Relaxed structures from a DFT study of an N vacancy near the interface of SiO2 on Si3N4

They can include metastable forms and reference structures, such as a clean host or a free molecule. Learned potentials proposed many of the starting structures, and made any amorphous part.

A periodic cell (H22N161O150Si194, net moment 1 μB), relaxed in HSE06:
527
Lattice="11.3 11.3 0 -11.3 11.3 0 0.0291 0.0511 25.4063" pbc="T T T"
O -4.997 10.149 0.147
O 6.301 10.146 0.144
Si -4.434 8.629 0.247
Si 6.871 8.628 0.246
N 1.792 6.477 0.348
Si -8.082 9.729 0.315
Si 3.217 9.731 0.309
O -0.806 10.592 0.331
O 10.503 10.595 0.328
O -2.287 5.898 0.358
N -0.582 7.873 0.437
O -2.288 17.212 0.378
N 1.789 17.775 0.364
N -0.582 19.179 0.453
Si -1.665 2.258 0.701
Si -1.667 13.565 0.706
O 5.003 5.926 0.789
N -7.105 8.369 0.82
N 4.194 8.37 0.808
O 5.001 17.22 0.795
O -0.215 2.954 0.947
N 1.677 9.268 0.879
N 1.68 20.57 0.89
O -0.218 14.261 0.956
Si 1.159 2.036 1.057
N -7.52 11.146 1.096
N 3.779 11.146 1.092
Si 1.151 13.337 1.073
Si -5.163 16.107 1.09
Si 6.133 16.097 1.084
N -2.999 3.098 1.302
Si 3.488 3.846 1.325
Si -5.789 10.915 1.292
Si 5.51 10.909 1.292
N -2.999 14.408 1.308
Si 3.48 15.14 1.342
Si -1.29 6.616 1.409
Si -1.292 17.931 1.435
N -5.03 12.343 1.628
N 6.273 12.333 1.633
O -8.738 13.858 1.673
O 2.553 13.853 1.696
N -6.205 14.823 1.728
N 5.091 14.814 1.729
N -4.672 7.967 1.832
N 6.631 7.967 1.831
N -2.036 12.182 1.835
N 9.273 12.179 1.837
Si -0.681 11.137 1.888
Si 10.632 11.137 1.885
N -0.094 5.511 2.005
Si 1.524 6.139 1.969
N -0.099 16.823 2.028
Si 1.523 17.441 1.986
Si -3.524 12.907 2.087
Si 7.78 12.899 2.087
N 0.694 0.889 2.208
N 0.673 12.194 2.224
N 2.726 4.979 2.337
N -4.185 5.285 2.43
Si -6.265 8.42 2.381
Si 5.033 8.412 2.369
N 2.716 16.271 2.353
N -4.187 16.593 2.442
Si 1.299 9.193 2.573
Si 1.308 20.5 2.586
Si -5.781 13.464 2.727
Si 5.521 13.457 2.727
Si -3.262 3.897 2.811
N 5.198 10.05 2.805
N -6.093 10.059 2.807
Si -3.267 15.203 2.818
N -2.149 7.108 2.896
H -1.031 9.062 2.944
N -0.319 9.778 2.855
Si -7.543 11.023 2.891
Si 3.753 11.019 2.884
N -2.151 18.422 2.926
N -0.31 21.087 2.861
Si -3.905 6.924 2.954
Si -3.904 18.233 2.967
H -1.027 20.379 2.971
N 1.465 7.545 3.081
N 1.477 18.851 3.094
H 3.633 6.85 3.426
N -4.227 13.854 3.422
N 7.075 13.851 3.418
Si -0.316 4.616 3.456
N -8.914 10.189 3.524
N 2.377 10.184 3.51
Si -0.329 15.937 3.483
H 3.619 18.196 3.471
N -6.992 12.571 3.633
N 4.305 12.565 3.632
N 0.889 3.431 3.729
N -1.805 3.848 3.743
N -6.894 7.486 3.691
N 4.399 7.461 3.663
Si 0.734 1.701 3.818
Si 2.389 4.245 3.843
Si 0.697 13.004 3.835
N 0.865 14.735 3.756
N -1.819 15.165 3.76
Si 2.373 15.541 3.86
H -1.535 1.903 4.083
H -1.577 13.194 4.127
N -0.8 1.316 4.445
Si -1.648 6.712 4.53
N -0.844 12.588 4.458
N -0.145 5.984 4.645
N -4.476 7.375 4.579
N 6.809 7.384 4.589
Si -1.651 18.045 4.577
N 2.415 5.667 4.734
Si 1.331 6.908 4.723
N 2.409 16.966 4.744
N -0.146 17.314 4.668
Si 1.341 18.223 4.739
N -9.334 12.439 4.907
N 1.952 12.439 4.902
N 3.428 3.521 4.992
N 3.424 14.818 5.002
N -2.863 5.55 5.111
Si 5.219 7.18 5.14
Si -9.407 10.716 5.114
Si 1.869 10.716 5.085
Si -7.772 13.159 5.106
Si 3.519 13.153 5.099
N -2.869 16.875 5.145
Si -6.058 7.198 5.16
H -3.893 13.775 5.213
H 7.43 13.765 5.183
Si -2.263 4.019 5.465
Si -2.281 15.337 5.475
N 0.311 10.409 5.672
Si 10.272 11.598 5.729
N 0.323 21.707 5.681
N -2.037 7.777 5.841
Si -1.024 11.61 5.788
Si -3.515 6.845 5.919
N 8.081 13.993 5.945
Si -3.528 18.175 5.943
N -2.05 19.094 5.898
Si 3.293 4.975 5.968
N 4.855 5.649 6.023
N 8.898 10.645 6.013
N -3.246 14.022 5.971
Si 3.31 16.284 5.966
N 4.872 16.954 6.017
N 1.819 7.678 6.218
N -8.229 10.136 6.246
N 3.029 10.125 6.24
N 1.854 18.999 6.227
N -2.386 10.684 6.28
H -0.494 5.031 6.431
H -5.749 10.656 6.447
H -0.451 16.302 6.375
N 4.998 8.262 6.512
H 5.491 10.63 6.451
N -6.239 8.264 6.555
N -1.157 4.312 6.696
Si 7.28 10.844 6.654
N -7.121 12.829 6.683
N 4.172 12.808 6.681
N -1.117 15.593 6.658
Si -7.945 8.518 6.808
Si 3.306 8.496 6.786
Si -2.011 9.082 6.89
Si -2.11 20.471 6.89
Si -7.026 11.127 6.975
Si 4.163 11.127 7.031
N -0.692 0.787 7.331
N -0.56 12.141 7.325
N 2.245 5.139 7.369
N -4.296 6.547 7.391
Si 0.356 10.627 7.381
N 2.29 16.463 7.378
Si -5.518 16.565 7.436
Si 5.803 16.555 7.425
N -4.334 17.871 7.404
Si 0.283 21.918 7.38
N 7.507 9.267 7.48
Si 7.488 13.752 7.533
Si -3.835 13.785 7.561
N 6.081 14.825 7.63
Si 1.805 6.765 7.747
N -3.611 9.154 7.732
N -5.241 14.838 7.665
Si 1.833 18.087 7.75
Si -4.973 8.124 7.847
Si 6.249 8.143 7.797
Si -3.332 10.889 7.751
N -0.543 9.275 7.949
N 6.853 12.125 7.862
N -4.514 12.167 7.926
N -0.682 20.631 8
N -9.731 11.497 8.114
N 1.645 11.492 8.145
Si -6.631 13.841 8.091
Si 4.705 13.829 8.081
Si -1.034 15.08 8.245
N 0.545 3.111 8.302
Si -1.08 3.77 8.281
N 3.145 7.668 8.319
N 0.604 14.444 8.275
N 3.171 18.98 8.335
Si 0.439 1.448 8.409
Si 0.545 12.782 8.416
N -2.392 2.674 8.52
N -2.364 14.002 8.504
Si 1.925 4.029 8.63
Si 1.978 15.351 8.631
N -7.118 10.849 8.701
N 4.212 10.818 8.728
N 4.885 5.531 8.847
N 4.92 16.828 8.846
N 0.561 6.932 8.944
N -8.05 14.374 8.871
N 3.292 14.374 8.877
N 0.566 18.256 8.923
N -2.426 11.15 9.185
Si 5.73 11.632 9.178
Si -5.659 11.666 9.239
Si 0.229 8.59 9.301
Si 0.182 19.903 9.287
Si 4.289 7.009 9.433
N 5.609 8.147 9.436
Si -8.756 10.975 9.405
Si 4.311 18.301 9.437
N -5.676 8.138 9.458
Si 2.588 10.954 9.459
N -1.106 4.846 9.617
Si -1.885 12.743 9.575
Si 9.314 12.694 9.609
N -1.069 16.147 9.587
H -6.048 16.272 9.608
H 5.297 16.274 9.605
N 5.124 13.113 9.674
N -6.226 13.152 9.714
N 1.644 20.848 9.834
N 1.683 9.532 9.866
N -0.296 1.153 9.955
N -0.205 12.549 9.968
H -1.901 4.726 10.228
N 1.692 4.814 10.159
Si 0.23 5.725 10.211
N 6.546 10.622 10.238
H -1.901 16.089 10.153
N 1.723 16.139 10.15
Si 0.253 17.039 10.192
N -4.841 10.644 10.289
Si -7.765 13.586 10.408
Si 3.597 13.572 10.403
Si 8.111 11.219 10.622
N -8.944 12.297 10.639
Si -3.256 11.177 10.671
N 2.416 12.288 10.669
Si -5.429 9.131 10.836
Si 5.904 9.139 10.813
N -0.402 8.673 10.894
N -0.421 19.964 10.886
N 3.855 6.486 11.022
N -2.855 12.871 10.97
N 8.38 12.98 11.023
N 3.88 17.781 11.029
H -2.505 7.025 11.05
H -2.508 18.302 11.053
Si 2.917 5.014 11.339
Si 2.942 16.312 11.338
Si 0.607 0.835 11.36
Si 0.654 12.152 11.373
Si 1.156 20.497 11.442
Si 1.167 9.201 11.464
N -7.644 14.768 11.701
N 3.684 14.763 11.694
N -0.13 6.249 11.846
Si -1.331 7.529 11.774
N -0.125 17.54 11.832
Si -1.334 18.814 11.771
O -4.246 8.741 11.913
O 7.079 8.75 11.9
N -6.824 9.162 11.903
N 4.5 9.164 11.884
N -2.596 10.755 12.224
N 8.734 10.791 12.207
Si -7.533 7.63 12.305
Si 3.775 7.637 12.298
N -10.365 10.658 12.259
N 0.952 10.669 12.269
N 2.047 8.015 12.394
N 2.037 19.306 12.371
Si -2.216 12.466 12.482
Si 9.059 12.51 12.49
N -0.516 1.605 12.578
N -0.509 12.885 12.589
O 2.234 5.414 12.77
O 2.244 16.709 12.765
Si 1.161 6.616 12.931
O -5.7 16.034 12.921
O 5.599 16.038 12.935
Si 1.162 17.907 12.92
Si -3.859 9.934 12.993
Si 7.466 9.96 12.964
N -5.209 11.056 13.02
N 6.103 11.068 13.002
Si -6.778 14.831 13.241
Si 4.526 14.829 13.247
N -1.692 8.163 13.322
Si -6.684 10.235 13.301
Si 4.638 10.233 13.285
N -1.683 19.455 13.316
H -1.121 8.976 13.524
O -8.035 11.112 13.488
O 3.284 11.106 13.487
H -1.116 20.274 13.504
O -5.896 13.535 13.572
O 5.407 13.538 13.587
N 4.659 7.048 13.734
N -6.645 7.053 13.747
O -3.264 12.941 13.653
O 8.043 12.932 13.708
Si -9.596 10.739 13.772
Si 1.726 10.741 13.782
Si -5.294 5.962 13.912
O -3.848 6.753 13.893
Si -4.793 12.443 13.938
Si 6.508 12.442 13.947
Si -5.288 17.259 13.898
O -3.847 18.058 13.878
Si 0.123 1.885 14.115
Si 0.119 13.173 14.13
O 1.188 3.088 14.188
O 1.154 14.4 14.217
O 0.849 6.889 14.509
Si -2.891 7.941 14.521
O 0.854 18.182 14.499
Si -2.892 19.25 14.506
O 3.6 3.731 14.604
N -3.731 9.443 14.643
N 7.583 9.459 14.619
O -10.362 11.87 14.594
O 0.968 11.878 14.602
O 3.585 15.027 14.599
O 1.529 9.431 14.674
O 1.527 20.723 14.66
N -6.449 9.548 14.887
N 4.866 9.539 14.869
O -1.034 2.16 15.187
Si -6.778 7.921 15.237
Si 4.53 7.916 15.223
O -1.061 13.398 15.186
O -5.106 5.163 15.321
O -5.093 16.457 15.304
Si 2.245 3.292 15.411
Si 2.236 14.599 15.421
Si 1.539 19.323 15.446
Si 1.546 8.027 15.452
O -4.906 11.834 15.453
O 6.375 11.826 15.455
Si -5.014 10.197 15.619
Si 6.294 10.189 15.608
O 3.065 7.632 15.819
O 3.056 18.932 15.827
O -2.189 7.764 15.961
O -2.203 19.068 15.954
O -8.88 13.179 16.24
O -5.663 7.402 16.323
O 5.647 7.396 16.306
O 2.418 13.19 16.254
O 1.535 4.372 16.446
O 1.539 15.683 16.458
Si -4.966 5.971 16.709
Si -4.959 17.266 16.694
Si -1.049 1.99 16.785
O -0.794 5.799 16.831
Si -1.06 13.276 16.788
O -0.786 17.116 16.827
O 0.839 8.245 16.878
O 0.829 19.547 16.87
Si -1.999 6.792 17.235
O -5.142 9.974 17.232
O 6.16 9.96 17.221
O -2.543 12.836 17.175
O 8.761 12.857 17.156
Si -2.002 18.099 17.227
O 0.092 0.962 17.262
O -3.474 6.101 17.329
O 0.094 12.272 17.282
O -3.47 17.393 17.323
Si 0.218 4.669 17.39
Si -9.603 12.198 17.368
Si 1.699 12.204 17.379
Si 0.209 15.973 17.386
O -0.708 3.367 17.517
O -9.327 10.577 17.484
O 1.972 10.582 17.487
O -0.731 14.678 17.473
O -5.821 16.425 17.728
O 5.48 16.428 17.747
Si 1.226 9.256 18.098
Si 1.225 20.552 18.093
O -6.61 14.097 18.379
O 4.696 14.096 18.393
Si 7.985 13.086 18.542
Si -5.458 10.772 18.613
Si 5.848 10.767 18.599
Si -3.321 13.089 18.555
O 7.287 14.547 18.598
O -4.018 14.551 18.587
O -1.646 18.818 18.65
O -1.64 7.513 18.656
O -0.202 9.693 18.732
O -4.456 12 18.716
O 6.854 11.993 18.689
O -9.027 12.873 18.726
O 2.279 12.87 18.738
Si -5.49 15.215 18.728
Si 5.815 15.214 18.742
O -0.199 20.993 18.733
O -6.911 11.466 18.756
O 4.397 11.465 18.755
O 0.6 5.09 18.887
O 0.573 16.364 18.895
Si -7.464 12.945 19.129
Si 3.842 12.94 19.139
O 2.104 8.407 19.192
O 2.1 19.7 19.188
Si -1.319 8.845 19.544
Si -1.318 20.145 19.542
O -2.25 12.809 19.723
O 9.058 12.79 19.704
O -2.735 9.576 19.778
O 8.568 9.58 19.774
O -5.26 9.836 19.926
O 6.045 9.835 19.917
O 3.846 6.575 20.216
O -5.551 15.937 20.164
O 5.753 15.934 20.179
O 3.837 17.866 20.213
Si 0.744 4.971 20.488
Si 2.51 7.476 20.475
Si 0.735 16.259 20.494
Si 2.502 18.768 20.474
O 1.848 3.814 20.719
O -7.374 13.408 20.672
O 3.926 13.401 20.684
O 1.842 15.106 20.727
Si 7.373 9.842 20.85
O 1.319 6.441 20.91
Si -3.929 9.842 20.855
O 1.31 17.733 20.903
Si 4.849 5.618 21.078
O -0.695 8.748 21.052
Si 4.841 16.915 21.082
O -0.696 20.044 21.051
Si 8.971 12.286 21.238
O -0.64 4.545 21.276
Si -2.333 12.291 21.252
O -0.645 15.839 21.291
Si 3.14 3.245 21.504
O -3.635 11.323 21.496
O 7.665 11.325 21.488
Si 3.135 14.539 21.512
O -1.065 11.361 21.614
O 10.236 11.355 21.614
O 2.871 8.459 21.722
O 2.861 19.745 21.726
O -2.331 2.405 22.023
O 4.004 4.542 21.952
O -5.513 6.536 21.985
O 5.805 6.528 21.982
O -4.037 8.71 22.01
O 7.268 8.71 22.005
O -2.336 13.704 22.049
O 3.997 15.839 21.957
Si -0.466 9.957 22.139
Si -0.466 21.251 22.14
Si -1.256 3.554 22.446
O 1.111 10.263 22.37
O 1.111 21.555 22.375
Si -1.257 14.852 22.466
O -8.637 13.768 22.812
O 2.66 13.766 22.824
Si -4.495 7.405 22.878
Si 6.817 7.405 22.876
O -0.013 2.693 22.992
Si -9.121 9.199 22.973
Si 2.182 9.208 22.966
O -0.014 13.988 23.008
O -3.216 6.488 23.281
O -3.202 17.795 23.289
O -1.171 9.462 23.503
O -1.17 20.756 23.504
Si 1.408 2.949 23.674
O -1.977 4.331 23.674
O 1.455 4.627 23.746
Si 1.407 14.247 23.689
O -1.968 15.637 23.696
O 1.271 8.149 23.795
O 1.451 15.925 23.758
O 1.268 19.445 23.809
O 3.675 6.551 24.01
O 3.669 17.847 24.023
O -8.088 9.822 24.069
O 3.212 9.831 24.064
Si -2.968 5.362 24.432
N -5.192 7.789 24.397
N 6.115 7.79 24.393
Si -2.959 16.674 24.447
Si 2.539 5.511 24.583
Si 2.533 16.809 24.598
H -1.761 13.137 24.739
H 9.539 13.13 24.734
O 1.502 1.9 24.904
O 1.501 13.199 24.921
O -4.374 4.762 25.022
O -4.367 16.073 25.03
Si -6.595 7.166 25.143
Si 4.709 7.168 25.133
Si -1.344 9.272 25.092
Si -1.34 20.574 25.096
O 3.355 4.246 25.185
O 3.344 15.541 25.201
Si 1.072 7.994 25.386
O -2.861 8.886 25.358
O 8.442 8.896 25.361
Si 1.072 19.295 25.401
